Relaxed crystal structures

ZrTiS4 (P2/m), relaxed in r2SCAN+D4:
{"group": "P2/m", "cell": {"a": 6.157, "b": 3.553, "c": 5.851, "beta": 90.11}, "sites": [["Ti", "1a", 0, 0, 0], ["Zr", "1e", 0.5, 0.5, 0], ["S", "2m", 0.3201, 0, 0.2463], ["S", "2n", 0.8467, 0.5, 0.2387]]}

ZrTiCl4 (P-6m2), relaxed in r2SCAN+D4:
{"group": "P-6m2", "cell": {"a": 3.352, "c": 12.943}, "sites": [["Ti", "1c", "1/3", "2/3", 0], ["Zr", "1f", "2/3", "1/3", 0.5], ["Cl", "2i", "2/3", "1/3", 0.1211], ["Cl", "2h", "1/3", "2/3", 0.3664]]}

HfTiCl4 (Pmmn), relaxed in r2SCAN+D4:
{"group": "Pmmn", "origin": 2, "cell": {"a": 3.301, "b": 12.948, "c": 5.716}, "sites": [["Ti", "2a", 0.25, 0.25, 0.079], ["Hf", "2b", 0.75, 0.25, 0.5876], ["Cl", "4e", 0.25, 0.1217, 0.4111], ["Cl", "4e", 0.75, 0.1241, 0.9228]]}

PtTiS4 (P-3m1), relaxed in r2SCAN+D4:
{"group": "P-3m1", "cell": {"a": 3.485, "c": 11.138}, "sites": [["Ti", "1a", 0, 0, 0], ["Pt", "1b", 0, 0, 0.5], ["S", "2d", "1/3", "2/3", 0.1234], ["S", "2d", "1/3", "2/3", 0.6134]]}

HfTiBr4 (Pmmn), relaxed in r2SCAN+D4:
{"group": "Pmmn", "origin": 2, "cell": {"a": 3.47, "b": 13.756, "c": 6.016}, "sites": [["Ti", "2a", 0.25, 0.25, 0.0779], ["Hf", "2b", 0.75, 0.25, 0.5885], ["Br", "4e", 0.25, 0.1215, 0.4116], ["Br", "4e", 0.75, 0.1232, 0.9222]]}

HfTiCl4 (Pmmn), relaxed in r2SCAN+rVV10:
{"group": "Pmmn", "origin": 2, "cell": {"a": 3.296, "b": 12.75, "c": 5.706}, "sites": [["Ti", "2a", 0.25, 0.25, 0.2454], ["Hf", "2b", 0.75, 0.25, 0.7539], ["Cl", "4e", 0.25, 0.1198, 0.5774], ["Cl", "4e", 0.75, 0.122, 0.0891]]}

HfTiCl4 (Pmn21), relaxed in r2SCAN+D4:
{"group": "Pmn2_1", "cell": {"a": 3.252, "b": 5.994, "c": 13.04}, "sites": [["Ti", "2a", 0, 0.6231, 0.5], ["Hf", "2a", 0, -0.0146, 0.0056], ["Cl", "2a", 0, 0.8942, 0.6468], ["Cl", "2a", 0, 0.6006, 0.1067], ["Cl", "2a", 0, 0.2734, 0.8638], ["Cl", "2a", 0, 0.2423, 0.3924]]}

HfTiCl4 (P1), relaxed in r2SCAN+D4:
{"group": "P1", "cell": {"a": 7.863, "b": 7.873, "c": 7.905, "alpha": 107.64, "beta": 107.39, "gamma": 107.2}, "sites": [["Hf", "1a", 0, 0, 0], ["Hf", "1a", 0.0676, 0.1958, 0.7372], ["Hf", "1a", 0.2628, 0.9321, 0.8037], ["Ti", "1a", 0.6842, 0.8712, 0.61], ["Ti", "1a", 0.8618, 0.5892, 0.6767], ["Ti", "1a", 0.9371, 0.7987, 0.3969], ["Cl", "1a", 0.0462, 0.1215, 0.3875], ["Cl", "1a", 0.1199, 0.3583, 0.0856], ["Cl", "1a", 0.1892, 0.5837, 0.7846], ["Cl", "1a", 0.2766, 0.82, 0.4758], ["Cl", "1a", 0.3485, 0.0479, 0.1596], ["Cl", "1a", 0.426, 0.2783, 0.8551], ["Cl", "1a", 0.5276, 0.5374, 0.5636], ["Cl", "1a", 0.6057, 0.7587, 0.2671], ["Cl", "1a", 0.6514, 0.9779, 0.921], ["Cl", "1a", 0.7368, 0.2072, 0.6257], ["Cl", "1a", 0.8283, 0.4609, 0.3455], ["Cl", "1a", 0.8877, 0.6701, 0.0167]]}

HfTiCl4 (Cm), relaxed in r2SCAN+D4:
{"group": "Cm", "cell": {"a": 13.081, "b": 3.302, "c": 5.717, "beta": 98.38}, "sites": [["Ti", "2a", 0, 0, 0], ["Hf", "2a", 0.5, 0, 0.5087], ["Cl", "2a", 0.1284, 0, 0.3751], ["Cl", "2a", 0.8718, 0, 0.2893], ["Cl", "2a", 0.6259, 0, 0.8858], ["Cl", "2a", 0.374, 0, 0.8017]]}
